Relaxed crystal structures

BiBr (C2/m), relaxed in r2SCAN+rVV10:
{"group": "C2/m", "cell": {"a": 13.675, "b": 4.23, "c": 10.176, "beta": 109.11}, "sites": [["Bi", "4i", 0.17, 0, 0.4919], ["Bi", "4i", 0.2169, 0, 0.8062], ["Br", "4i", 0.5614, 0, 0.7513], ["Br", "4i", 0.872, 0, 0.8728]]}

Bi2IBr (C2/m), relaxed in r2SCAN+rVV10:
{"group": "C2/m", "cell": {"a": 13.908, "b": 4.3, "c": 10.651, "beta": 106.86}, "sites": [["Bi", "4i", 0.172, 0, 0.4887], ["Bi", "4i", 0.1938, 0, 0.7824], ["Br", "4i", 0.5447, 0, 0.7194], ["I", "4i", 0.8606, 0, 0.8775]]}

TiIrBi (F-43m), relaxed in r2SCAN+rVV10:
{"group": "F-43m", "cell": {"a": 6.246}, "sites": [["Ti", "4a", 0, 0, 0], ["Bi", "4b", 0.5, 0.5, 0.5], ["Ir", "4c", 0.25, 0.25, 0.25]]}

BiSBr (Pmmn), relaxed in r2SCAN+rVV10:
{"group": "Pmmn", "origin": 2, "cell": {"a": 4.065, "b": 3.815, "c": 10.761}, "sites": [["Bi", "2a", 0.25, 0.25, 0.1713], ["S", "2a", 0.25, 0.25, 0.9012], ["Br", "2b", 0.25, 0.75, 0.3765]]}

Bi3O2SBr3 (P4mm), relaxed in r2SCAN+rVV10:
{"group": "P4mm", "cell": {"a": 3.926, "c": 14.144}, "sites": [["O", "2c", 0.5, 0, 0], ["Bi", "1a", 0, 0, 0.0856], ["Bi", "1b", 0.5, 0.5, 0.9099], ["Br", "1b", 0.5, 0.5, 0.1986], ["Br", "1a", 0, 0, 0.8041], ["Bi", "1b", 0.5, 0.5, 0.4351], ["S", "1a", 0, 0, 0.401], ["Br", "1b", 0.5, 0.5, 0.6192]]}

Bi3O2SI3 (P4mm), relaxed in r2SCAN+rVV10:
{"group": "P4mm", "cell": {"a": 3.983, "c": 15.581}, "sites": [["O", "2c", 0.5, 0, 0], ["Bi", "1a", 0, 0, 0.0771], ["Bi", "1b", 0.5, 0.5, 0.9203], ["I", "1b", 0.5, 0.5, 0.1969], ["I", "1a", 0, 0, 0.8036], ["Bi", "1b", 0.5, 0.5, 0.4285], ["S", "1a", 0, 0, 0.3993], ["I", "1b", 0.5, 0.5, 0.6083]]}

BiBr (Cmcm), relaxed in r2SCAN+rVV10:
{"group": "Cmcm", "cell": {"a": 5.656, "b": 11.523, "c": 4.331}, "sites": [["Bi", "4c", 0, 0.0937, 0.25], ["Br", "4c", 0, 0.6439, 0.25]]}

Bi3O2SCl3 (P4mm), relaxed in r2SCAN+rVV10:
{"group": "P4mm", "cell": {"a": 3.904, "c": 12.988}, "sites": [["O", "2c", 0.5, 0, 0], ["Bi", "1a", 0, 0, 0.0925], ["Bi", "1b", 0.5, 0.5, 0.9003], ["Cl", "1b", 0.5, 0.5, 0.2013], ["Cl", "1a", 0, 0, 0.8056], ["Bi", "1b", 0.5, 0.5, 0.4403], ["S", "1a", 0, 0, 0.4038], ["Cl", "1b", 0.5, 0.5, 0.6309]]}

Bi3O2SCl3 (Pm), relaxed in r2SCAN+rVV10:
{"group": "Pm", "cell": {"a": 3.912, "b": 3.881, "c": 12.826, "beta": 98.83}, "sites": [["O", "1a", 0.5, 0, 0], ["O", "1b", -0.0001, 0.5, -0.0006], ["Bi", "1a", 0.0474, 0, 0.0961], ["Bi", "1b", 0.4472, 0.5, 0.8988], ["Cl", "1b", 0.6039, 0.5, 0.2051], ["Cl", "1a", -0.0992, 0, 0.7982], ["Bi", "1b", 0.8795, 0.5, 0.4524], ["S", "1a", 0.2211, 0, 0.3771], ["Cl", "1b", 0.3371, 0.5, 0.6181]]}
